Relaxed point defects in Nb4C2Mg (P63/mmc)

Each is one defect in a periodic cell, named by the atoms that it adds and removes. Nearby atoms may have rearranged, and its site needn't be the most stable one. Unless it was free, the lattice is the bulk crystal's, which may come from another functional.

One C vacancy (C27Mg14Nb56), relaxed in r2SCAN:
97
Lattice="-7.8405 -2.716 0 6.2724 -5.4321 0 0 0 24.9813" pbc="T T T"
Nb 0.05 -7.215 1.225
Nb 4.655 -4.497 1.225
Nb -0.001 -1.868 1.225
Nb -1.576 -4.562 1.281
Nb -4.731 -4.502 1.281
Nb 1.568 -4.527 1.286
Nb -3.102 -1.8 1.281
C -3.149 -5.433 2.504
C -0.003 -5.441 2.514
C 3.146 -5.43 2.514
C -4.698 -2.705 2.504
C -1.561 -2.727 2.504
C 1.562 -2.709 2.514
Nb -1.57 -6.401 3.712
Nb 1.57 -6.345 3.704
Nb -6.327 -3.588 3.712
Nb -3.136 -3.621 3.699
Nb -0.007 -3.619 3.704
Nb 3.142 -3.616 3.704
Nb -1.512 -0.875 3.712
Mg 0.005 -7.238 6.245
Mg -4.714 -4.513 6.228
Mg -1.575 -4.542 6.228
Mg 1.568 -4.527 6.241
Mg 4.698 -4.524 6.245
Mg -3.119 -1.809 6.228
Mg 0.001 -1.818 6.245
Nb -1.566 -6.34 8.774
Nb 1.571 -6.341 8.766
Nb -6.276 -3.622 8.774
Nb -3.136 -3.621 8.762
Nb -0.005 -3.622 8.766
Nb 3.138 -3.617 8.766
Nb -1.567 -0.902 8.774
C -3.136 -5.431 9.984
C 0.002 -5.433 9.984
C 3.136 -5.43 9.984
C -4.703 -2.717 9.984
C -1.569 -2.716 9.984
C 1.567 -2.717 9.984
C 0 0 9.991
Nb 0.001 -7.243 11.222
Nb -4.704 -4.527 11.221
Nb -1.568 -4.526 11.221
Nb 1.568 -4.527 11.22
Nb 4.704 -4.526 11.222
Nb -3.136 -1.811 11.221
Nb -0.001 -1.812 11.222
Nb -1.568 -6.337 13.763
Nb 1.568 -6.337 13.762
Nb -6.272 -3.621 13.763
Nb -3.136 -3.621 13.763
Nb 0 -3.622 13.762
Nb 3.136 -3.621 13.762
Nb -1.568 -0.906 13.763
C -3.136 -5.432 15
C 0 -5.432 14.999
C 3.136 -5.432 14.999
C -4.704 -2.716 15
C -1.568 -2.716 15
C 1.568 -2.716 14.999
C 0 0 15
Nb 0 -7.243 16.215
Nb -4.705 -4.527 16.215
Nb -1.568 -4.527 16.215
Nb 1.568 -4.527 16.214
Nb 4.704 -4.526 16.215
Nb -3.136 -1.81 16.215
Nb 0 -1.811 16.215
Mg -1.568 -6.337 18.741
Mg 1.569 -6.338 18.74
Mg -6.272 -3.622 18.741
Mg -3.136 -3.621 18.739
Mg -0.001 -3.622 18.74
Mg 3.136 -3.62 18.74
Mg -1.569 -0.905 18.741
Nb 0.004 -7.242 21.263
Nb -4.696 -4.53 21.265
Nb -1.57 -4.518 21.265
Nb 1.568 -4.527 21.27
Nb 4.702 -4.524 21.263
Nb -3.143 -1.816 21.265
Nb -0.001 -1.814 21.263
C -3.137 -5.433 22.484
C 0.002 -5.43 22.479
C 3.134 -5.431 22.479
C -4.705 -2.714 22.484
C -1.567 -2.717 22.484
C 1.569 -2.718 22.479
C 0 0 22.465
Nb -1.569 -6.343 23.707
Nb 1.565 -6.336 23.735
Nb -6.277 -3.618 23.707
Nb -3.136 -3.621 23.722
Nb 0.003 -3.619 23.735
Nb 3.136 -3.625 23.735
Nb -1.563 -0.903 23.707
